Relaxed structures from a DFT study of these cases:
- off-center O on Si's site in CoSi (P213)
- off-center O on Co's site in CoSi (P213)
- interstitial O in CoSi (P213)

They can include metastable forms and reference structures, such as a clean host or a free molecule. Learned potentials proposed many of the starting structures, and made any amorphous part.

A periodic cell (Co108OSi108, net moment 0.3 μB), relaxed in r2SCAN:
217
Lattice="13.1487 0 0 0 13.1487 0 0 0 13.1487" pbc="T T T"
Co 5.015 0.636 0.638
Co 9.385 0.625 0.628
Si 1.561 2.92 0.624
Si 10.205 2.873 0.626
Co 0.658 5.031 0.612
Co 5.045 5.036 0.625
Co 9.388 5.033 0.626
Co 0.639 9.407 0.637
Co 5.024 9.411 0.637
Co 9.405 9.401 0.638
Co 0.639 0.682 0.668
Si 5.891 2.879 0.678
Si 1.515 7.273 0.682
Si 5.902 7.272 0.68
Si 10.272 7.26 0.68
Si 1.5 11.645 0.684
Si 5.883 11.643 0.685
Si 10.265 11.635 0.683
Co 12.384 2.855 1.27
Si 2.861 0.714 1.519
Si 7.244 0.678 1.501
Si 11.615 0.673 1.518
Co 3.766 2.824 1.536
Co 8.109 2.824 1.544
Si 2.941 5.124 1.457
Si 7.261 5.074 1.503
Si 11.631 5.07 1.465
Co 3.766 7.239 1.548
Co 12.508 7.216 1.544
Si 11.641 9.447 1.506
Si 2.878 9.46 1.505
Si 7.262 9.452 1.504
Co 8.119 11.59 1.549
Co 8.132 7.216 1.552
Co 3.74 11.601 1.556
Co 12.505 11.589 1.557
Co 5.943 3.748 2.829
Co 10.296 3.723 2.8
Co 1.777 3.935 2.834
Co 1.558 8.13 2.829
Co 5.945 8.134 2.829
Co 10.326 8.114 2.833
Co 1.561 12.465 2.833
Co 5.928 12.507 2.832
Co 10.287 12.479 2.828
Si 0.583 1.317 2.904
Si 5.06 1.5 2.878
Si 9.41 1.478 2.87
O 0.204 2.985 2.9
Si 0.704 5.924 2.884
Si 5.09 5.905 2.88
Si 9.452 5.883 2.87
Si 0.681 10.261 2.879
Si 5.068 10.275 2.876
Si 9.444 10.258 2.876
Co 7.2 1.547 3.744
Si 3.775 3.685 3.72
Si 8.076 3.69 3.697
Co 7.224 5.935 3.746
Co 11.614 5.903 3.729
Si 3.713 8.1 3.695
Si 8.087 8.077 3.696
Si 12.468 8.074 3.697
Co 2.835 10.313 3.75
Co 7.209 10.31 3.746
Co 11.588 10.299 3.75
Si 8.062 12.45 3.696
Si 12.431 12.424 3.727
Si 3.696 12.463 3.7
Co 11.459 1.419 3.811
Co 2.812 1.561 3.755
Co 2.873 5.982 3.783
Si 12.222 3.716 3.927
Co 0.644 0.626 5.042
Co 5.018 0.635 5.024
Co 0.662 5.029 5.039
Co 5.041 5.03 5.036
Co 9.417 5.007 5.019
Co 0.64 9.4 5.026
Co 5.029 9.407 5.025
Co 9.406 9.392 5.023
Co 9.355 0.597 5.05
Si 10.214 2.819 5.098
Si 1.557 2.885 5.146
Si 5.899 2.874 5.077
Si 10.28 7.249 5.061
Si 1.517 7.271 5.076
Si 5.9 7.265 5.069
Si 1.508 11.629 5.081
Si 5.886 11.637 5.072
Si 10.26 11.626 5.077
Si 2.882 0.676 5.895
Si 7.24 0.678 5.898
Si 11.637 0.656 5.923
Co 8.106 2.826 5.947
Si 2.896 5.075 5.902
Si 7.268 5.068 5.891
Si 11.638 5.1 5.944
Co 3.762 7.223 5.942
Co 8.137 7.209 5.934
Co 12.516 7.21 5.936
Si 7.262 9.445 5.889
Si 11.643 9.442 5.892
Si 2.883 9.451 5.895
Co 3.745 11.593 5.941
Co 8.118 11.584 5.946
Co 12.509 11.583 5.947
Co 3.766 2.825 5.954
Co 12.504 2.825 5.964
Co 5.939 3.747 7.218
Co 10.312 3.732 7.217
Co 1.567 3.753 7.242
Co 1.556 8.131 7.218
Co 5.939 8.129 7.215
Co 10.323 8.12 7.21
Co 1.555 12.504 7.221
Co 5.93 12.504 7.219
Co 10.311 12.491 7.226
Si 0.69 1.499 7.274
Si 5.07 1.499 7.269
Si 9.435 1.488 7.27
Si 0.698 5.897 7.268
Si 5.076 5.894 7.265
Si 9.45 5.886 7.261
Si 0.688 10.269 7.266
Si 5.069 10.27 7.263
Si 9.45 10.261 7.261
Co 2.835 1.549 8.131
Co 7.208 1.548 8.132
Co 11.591 1.546 8.128
Si 3.709 3.699 8.091
Si 8.077 3.696 8.084
Si 12.462 3.699 8.091
Co 2.84 5.943 8.131
Co 7.218 5.938 8.126
Co 11.597 5.943 8.132
Si 3.701 8.086 8.083
Si 8.083 8.08 8.078
Si 12.467 8.085 8.082
Co 2.831 10.32 8.131
Co 7.212 10.313 8.129
Co 11.595 10.313 8.13
Si 3.697 12.46 8.085
Si 8.073 12.454 8.084
Si 12.464 12.454 8.089
Co 0.64 0.635 9.406
Co 5.02 0.635 9.407
Co 9.397 0.629 9.403
Si 1.511 2.875 9.448
Si 10.261 2.87 9.442
Co 0.637 5.029 9.403
Co 5.03 5.028 9.404
Co 9.4 5.025 9.398
Si 5.894 7.266 9.449
Si 10.269 7.264 9.45
Co 0.64 9.407 9.409
Co 5.022 9.407 9.407
Co 9.404 9.402 9.405
Si 5.889 2.877 9.451
Si 1.51 7.266 9.45
Si 1.507 11.643 9.46
Si 5.887 11.639 9.454
Si 10.269 11.635 9.455
Si 2.877 0.683 10.272
Si 7.254 0.68 10.271
Si 11.64 0.675 10.262
Co 3.75 2.83 10.313
Co 8.119 2.827 10.312
Co 12.507 2.826 10.302
Si 2.887 5.076 10.261
Si 7.261 5.072 10.268
Si 11.633 5.078 10.26
Co 3.749 7.222 10.316
Co 8.126 7.218 10.315
Co 12.511 7.221 10.313
Si 2.878 9.457 10.273
Si 7.261 9.453 10.271
Si 11.643 9.454 10.274
Co 3.741 11.599 10.322
Co 8.125 11.593 10.32
Co 12.51 11.594 10.323
Si 0.68 1.513 11.639
Si 5.068 1.504 11.64
Si 9.433 1.495 11.628
Co 5.936 3.748 11.589
Co 10.294 3.747 11.564
Co 1.567 3.758 11.565
Si 0.693 5.904 11.625
Si 5.078 5.898 11.631
Si 9.446 5.896 11.633
Co 1.556 8.137 11.593
Co 5.938 8.134 11.592
Co 10.317 8.132 11.592
Si 0.684 10.277 11.646
Si 5.067 10.276 11.642
Si 9.448 10.271 11.643
Co 1.542 12.52 11.611
Co 5.931 12.508 11.595
Co 10.314 12.509 11.593
Si 3.712 3.705 12.449
Si 12.453 3.74 12.379
Co 2.841 1.546 12.491
Co 11.572 1.52 12.479
Co 7.206 1.551 12.505
Si 8.068 3.703 12.451
Co 7.215 5.943 12.502
Co 2.836 5.954 12.488
Co 11.594 5.954 12.484
Si 3.702 8.095 12.457
Si 8.082 8.084 12.46
Si 12.465 8.087 12.459
Co 2.827 10.326 12.511
Co 7.21 10.317 12.509
Co 11.594 10.319 12.512
Si 3.694 12.466 12.467
Si 8.07 12.457 12.46
Si 12.46 12.464 12.475

A periodic cell (Co107OSi108, net moment 0.8 μB), relaxed in r2SCAN:
216
Lattice="13.1487 0 0 0 13.1487 0 0 0 13.1487" pbc="T T T"
Co 5.035 0.649 0.63
Co 9.395 0.637 0.63
Si 1.518 2.984 0.642
Co 5.027 5.028 0.635
Co 9.397 5.023 0.636
Co 0.628 5.063 0.635
Co 0.615 9.358 0.631
Co 5.009 9.418 0.643
Co 9.39 9.398 0.632
Si 1.432 11.548 0.639
Si 5.894 2.885 0.68
Si 10.274 2.882 0.683
Si 1.507 7.254 0.684
Si 5.887 7.268 0.682
Si 10.26 7.255 0.68
Si 5.874 11.649 0.683
Si 10.253 11.632 0.679
Si 11.637 0.646 1.46
Si 2.942 0.732 1.538
Si 7.259 0.687 1.505
Co 3.746 2.845 1.544
Co 8.129 2.831 1.549
Co 12.497 2.88 1.534
Si 2.884 5.084 1.505
Si 7.259 5.071 1.503
Si 11.626 5.082 1.501
Si 2.865 9.446 1.504
Si 11.616 9.42 1.497
Si 7.249 9.454 1.503
Co 12.479 11.547 1.548
Co 3.693 11.62 1.538
O 1.218 0.691 1.612
Co 3.745 7.217 1.551
Co 8.12 7.214 1.552
Co 12.498 7.21 1.558
Co 8.116 11.594 1.55
Co 5.939 3.749 2.828
Co 10.318 3.745 2.832
Co 1.553 3.754 2.825
Co 1.552 8.118 2.835
Co 5.931 8.133 2.828
Co 10.303 8.118 2.833
Co 5.931 12.513 2.827
Co 10.297 12.495 2.83
Si 5.083 1.52 2.886
Si 9.46 1.501 2.862
Si 0.681 5.897 2.882
Si 5.072 5.894 2.876
Si 9.442 5.889 2.878
Si 0.652 10.216 2.888
Si 5.059 10.285 2.871
Si 9.438 10.265 2.874
Co 1.525 12.337 2.865
Si 0.707 1.624 2.956
Co 11.635 1.531 3.689
Co 7.221 1.554 3.744
Si 3.71 3.711 3.7
Si 8.082 3.695 3.696
Si 12.449 3.723 3.694
Co 2.831 5.934 3.746
Co 7.211 5.936 3.745
Co 11.586 5.939 3.748
Si 3.7 8.075 3.698
Si 8.072 8.082 3.698
Si 12.45 8.071 3.707
Co 7.205 10.321 3.744
Co 11.575 10.298 3.746
Si 12.454 12.437 3.687
Si 3.699 12.476 3.693
Si 8.076 12.464 3.697
Co 2.884 1.578 3.798
Co 2.84 10.313 3.75
Co 0.653 0.623 5
Co 5.032 0.638 5.03
Co 9.418 0.643 5.01
Co 0.643 5.019 5.023
Co 5.029 5.026 5.023
Co 9.408 5.013 5.016
Co 0.634 9.387 5.036
Co 5.014 9.406 5.019
Co 9.398 9.401 5.024
Si 1.529 2.886 5.093
Si 5.896 2.879 5.07
Si 10.286 2.863 5.054
Si 1.507 7.254 5.076
Si 5.89 7.263 5.069
Si 10.266 7.258 5.073
Si 1.5 11.614 5.096
Si 5.888 11.643 5.069
Si 10.269 11.639 5.067
Si 2.887 0.682 5.902
Si 7.268 0.684 5.889
Si 11.652 0.68 5.873
Co 8.137 2.825 5.933
Co 12.516 2.822 5.923
Si 2.883 5.071 5.896
Si 7.266 5.067 5.887
Si 11.644 5.064 5.889
Co 3.747 7.212 5.938
Co 8.126 7.212 5.937
Co 12.507 7.208 5.942
Si 2.879 9.448 5.897
Si 11.637 9.447 5.895
Si 7.257 9.454 5.89
Co 3.746 11.594 5.941
Co 8.127 11.597 5.936
Co 12.504 11.59 5.941
Co 3.761 2.841 5.954
Co 1.554 3.745 7.222
Co 5.943 3.748 7.212
Co 10.326 3.738 7.206
Co 1.553 8.126 7.216
Co 5.935 8.131 7.212
Co 10.315 8.125 7.215
Co 1.553 12.509 7.218
Co 5.939 12.508 7.215
Co 10.325 12.512 7.209
Si 0.689 1.502 7.258
Si 5.075 1.505 7.264
Si 9.459 1.502 7.256
Si 0.685 5.887 7.261
Si 5.073 5.89 7.26
Si 9.452 5.883 7.257
Si 0.681 10.269 7.268
Si 5.068 10.274 7.263
Si 9.45 10.274 7.262
Co 2.832 1.552 8.131
Co 7.219 1.551 8.127
Co 11.603 1.55 8.125
Si 3.699 3.701 8.085
Si 8.088 3.694 8.076
Si 12.467 3.691 8.078
Co 2.831 5.94 8.125
Co 7.217 5.936 8.125
Co 11.593 5.931 8.126
Si 3.699 8.083 8.081
Si 8.079 8.082 8.08
Si 12.459 8.079 8.082
Co 2.828 10.322 8.133
Co 7.212 10.321 8.13
Co 11.593 10.321 8.131
Si 3.697 12.463 8.087
Si 8.084 12.462 8.081
Si 12.464 12.461 8.086
Co 0.641 0.633 9.406
Co 5.021 0.639 9.403
Co 9.409 0.635 9.404
Si 5.897 2.879 9.445
Si 10.279 2.87 9.45
Co 0.637 5.019 9.4
Co 5.027 5.024 9.401
Co 9.408 5.015 9.402
Si 1.503 7.259 9.447
Si 5.891 7.264 9.448
Si 10.269 7.258 9.448
Co 0.633 9.403 9.405
Co 5.019 9.41 9.406
Co 9.403 9.407 9.406
Si 1.503 2.865 9.458
Si 1.504 11.645 9.461
Si 5.884 11.645 9.456
Si 10.279 11.645 9.463
Si 2.871 0.696 10.286
Si 7.261 0.684 10.271
Si 11.651 0.679 10.274
Co 3.755 2.841 10.309
Co 8.133 2.828 10.315
Co 12.517 2.818 10.324
Si 2.88 5.076 10.263
Si 7.266 5.07 10.267
Si 11.645 5.061 10.268
Co 3.747 7.215 10.314
Co 8.126 7.214 10.315
Co 12.504 7.21 10.312
Si 2.874 9.451 10.27
Si 7.258 9.455 10.272
Si 11.638 9.458 10.276
Co 3.73 11.606 10.335
Co 8.127 11.598 10.321
Co 12.519 11.603 10.342
Si 5.073 1.511 11.633
Si 9.454 1.504 11.64
Co 5.947 3.75 11.588
Co 10.325 3.734 11.594
Co 1.557 3.764 11.575
Si 0.681 5.894 11.632
Si 5.074 5.895 11.636
Si 9.449 5.884 11.637
Co 1.551 8.117 11.587
Co 5.932 8.133 11.594
Co 10.31 8.126 11.59
Si 0.672 10.249 11.638
Si 5.062 10.279 11.643
Si 9.453 10.277 11.642
Co 1.531 12.519 11.637
Co 5.926 12.516 11.596
Co 10.336 12.519 11.608
Si 0.66 1.47 11.708
Si 3.719 3.717 12.441
Co 11.62 1.539 12.534
Co 2.829 1.607 12.486
Co 7.216 1.556 12.507
Si 8.085 3.698 12.459
Si 12.471 3.69 12.466
Co 2.834 5.939 12.504
Co 7.212 5.939 12.506
Co 11.587 5.934 12.502
Si 3.698 8.079 12.459
Si 8.074 8.082 12.457
Si 12.448 8.068 12.453
Co 2.832 10.294 12.495
Co 7.204 10.324 12.51
Co 11.59 10.315 12.513
Si 3.651 12.491 12.486
Si 8.074 12.463 12.459
Si 12.528 12.517 12.556

A periodic cell (Co108OSi107, net moment 2.4 μB), relaxed in r2SCAN:
216
Lattice="13.1487 0 0 0 13.1487 0 0 0 13.1487" pbc="T T T"
Co 0.629 0.623 0.619
Co 5.029 0.63 0.604
Co 9.404 0.637 0.636
Co 0.634 5.015 0.641
Co 5.027 4.999 0.639
Co 9.405 5.02 0.64
Co 0.637 9.396 0.638
Co 5.025 9.394 0.636
Co 9.404 9.402 0.64
Si 1.513 2.873 0.671
Si 5.899 2.872 0.684
Si 10.274 2.878 0.685
Si 1.51 7.245 0.694
Si 5.888 7.245 0.7
Si 10.272 7.259 0.688
Si 1.502 11.63 0.672
Si 5.895 11.638 0.682
Si 10.27 11.64 0.685
Si 2.885 0.643 1.452
Si 7.254 0.688 1.501
Si 11.636 0.681 1.499
Co 3.745 2.789 1.465
Si 2.924 5.036 1.539
Si 7.262 5.068 1.509
Si 11.644 5.07 1.509
Si 2.879 9.445 1.502
Si 7.26 9.447 1.507
Si 11.643 9.45 1.507
Co 3.751 11.574 1.532
Co 8.133 2.821 1.553
Co 12.524 2.828 1.558
Co 3.75 7.203 1.568
Co 8.129 7.209 1.56
Co 12.509 7.212 1.555
Co 8.127 11.594 1.553
Co 12.513 11.593 1.554
Co 10.32 3.744 2.828
Co 1.577 3.764 2.815
Co 5.969 3.752 2.822
Co 1.552 8.136 2.822
Co 5.935 8.12 2.827
Co 10.319 8.129 2.831
Co 1.541 12.495 2.816
Co 5.938 12.519 2.824
Co 10.316 12.509 2.828
Si 0.649 1.464 2.85
Si 5.052 1.544 2.876
Si 9.449 1.503 2.876
Si 5.013 5.818 2.919
Si 0.69 5.898 2.879
Si 9.453 5.887 2.88
Si 0.68 10.268 2.878
Si 5.076 10.267 2.87
Si 9.45 10.272 2.877
Co 2.827 1.396 3.62
Co 11.585 1.548 3.742
Co 7.213 1.555 3.742
Si 8.084 3.696 3.7
Si 12.459 3.692 3.701
Co 7.208 5.932 3.744
Co 11.595 5.941 3.746
Si 3.705 8.101 3.694
Si 8.077 8.08 3.697
Si 12.461 8.084 3.7
Co 2.829 10.32 3.743
Co 7.214 10.319 3.742
Co 11.594 10.322 3.747
Si 3.721 12.434 3.676
Si 8.077 12.466 3.696
Si 12.458 12.468 3.702
Co 2.801 6.011 3.78
O 2.839 3.157 4.24
Co 5.011 0.639 5.017
Co 9.4 0.639 5.021
Co 0.668 0.675 5.022
Si 5.854 2.919 5.028
Co 0.617 5.023 5.023
Co 9.403 5.024 5.024
Co 0.632 9.414 5.026
Co 5.028 9.412 5.021
Co 9.403 9.406 5.021
Si 10.26 2.878 5.069
Co 5.033 5.068 5.053
Si 1.49 7.283 5.082
Si 5.892 7.263 5.065
Si 10.27 7.263 5.069
Si 1.51 11.648 5.066
Si 5.892 11.646 5.064
Si 10.268 11.645 5.067
Si 1.442 2.865 5.153
Si 2.887 0.669 5.904
Si 7.253 0.697 5.883
Si 11.637 0.685 5.886
Co 8.119 2.831 5.933
Si 2.904 5.103 5.902
Si 7.258 5.075 5.892
Si 11.628 5.079 5.895
Co 3.755 7.233 5.942
Co 8.129 7.216 5.934
Co 12.505 7.217 5.944
Si 2.877 9.459 5.889
Si 7.262 9.454 5.888
Si 11.64 9.459 5.892
Co 3.746 11.592 5.937
Co 8.127 11.598 5.936
Co 12.514 11.609 5.929
Co 3.787 2.834 6.009
Co 12.48 2.833 5.954
Co 10.311 3.749 7.218
Co 1.561 3.76 7.221
Co 5.951 3.758 7.22
Co 1.555 8.137 7.219
Co 5.937 8.136 7.214
Co 10.319 8.132 7.214
Co 1.547 12.51 7.218
Co 5.939 12.512 7.205
Co 10.32 12.512 7.211
Si 0.68 1.507 7.277
Si 5.084 1.506 7.258
Si 9.448 1.509 7.257
Si 0.684 5.9 7.269
Si 5.077 5.899 7.266
Si 9.448 5.894 7.264
Si 0.683 10.278 7.262
Si 5.069 10.274 7.261
Si 9.451 10.274 7.259
Co 2.822 1.558 8.135
Co 7.216 1.556 8.127
Co 11.592 1.554 8.129
Si 3.703 3.711 8.101
Si 8.083 3.7 8.081
Si 12.455 3.705 8.09
Co 2.828 5.949 8.139
Co 7.219 5.944 8.136
Co 11.592 5.943 8.133
Si 3.698 8.088 8.089
Si 8.081 8.084 8.081
Si 12.461 8.085 8.085
Co 2.829 10.321 8.13
Co 7.214 10.321 8.127
Co 11.595 10.321 8.127
Si 3.698 12.464 8.078
Si 8.081 12.465 8.077
Si 12.461 12.464 8.081
Co 0.635 0.636 9.407
Co 5.025 0.639 9.396
Co 9.405 0.639 9.401
Si 5.895 2.882 9.448
Co 0.637 5.025 9.406
Co 5.025 5.031 9.41
Co 9.406 5.023 9.407
Co 0.638 9.405 9.406
Co 5.024 9.406 9.405
Co 9.405 9.406 9.404
Si 5.891 11.642 9.448
Si 1.504 2.88 9.456
Si 10.271 2.879 9.452
Si 1.505 7.264 9.458
Si 5.892 7.264 9.455
Si 10.271 7.263 9.455
Si 1.505 11.641 9.451
Si 10.271 11.643 9.45
Si 2.881 0.68 10.264
Si 7.263 0.685 10.268
Si 11.64 0.685 10.271
Co 3.748 2.831 10.314
Co 8.132 2.83 10.319
Co 12.508 2.831 10.32
Si 2.878 5.073 10.279
Si 7.264 5.071 10.274
Si 11.642 5.072 10.276
Co 3.747 7.212 10.325
Co 8.13 7.215 10.323
Co 12.512 7.213 10.323
Si 2.878 9.448 10.273
Si 7.261 9.451 10.273
Si 11.641 9.451 10.273
Co 3.748 11.59 10.312
Co 8.129 11.595 10.317
Co 12.509 11.593 10.317
Si 0.681 1.503 11.635
Si 5.078 1.507 11.629
Si 9.453 1.505 11.641
Co 1.552 3.746 11.593
Co 5.945 3.744 11.588
Co 10.321 3.745 11.597
Si 5.072 5.887 11.648
Si 9.452 5.889 11.646
Co 1.556 8.123 11.601
Co 5.939 8.124 11.6
Co 10.32 8.127 11.598
Si 0.685 10.266 11.642
Si 5.072 10.266 11.641
Si 9.451 10.27 11.644
Co 1.554 12.506 11.589
Co 5.943 12.505 11.589
Co 10.318 12.509 11.594
Si 0.689 5.89 11.651
Si 3.702 3.692 12.448
Si 3.704 12.447 12.449
Co 2.826 1.536 12.491
Co 7.22 1.553 12.502
Co 11.595 1.555 12.51
Si 8.083 3.697 12.463
Si 12.464 3.699 12.463
Co 2.836 5.926 12.528
Co 7.214 5.935 12.515
Co 11.595 5.937 12.512
Si 3.7 8.07 12.47
Si 8.08 8.078 12.467
Si 12.464 8.077 12.465
Co 2.831 10.309 12.506
Co 7.216 10.315 12.511
Co 11.596 10.317 12.511
Si 8.082 12.461 12.462
Si 12.458 12.457 12.456
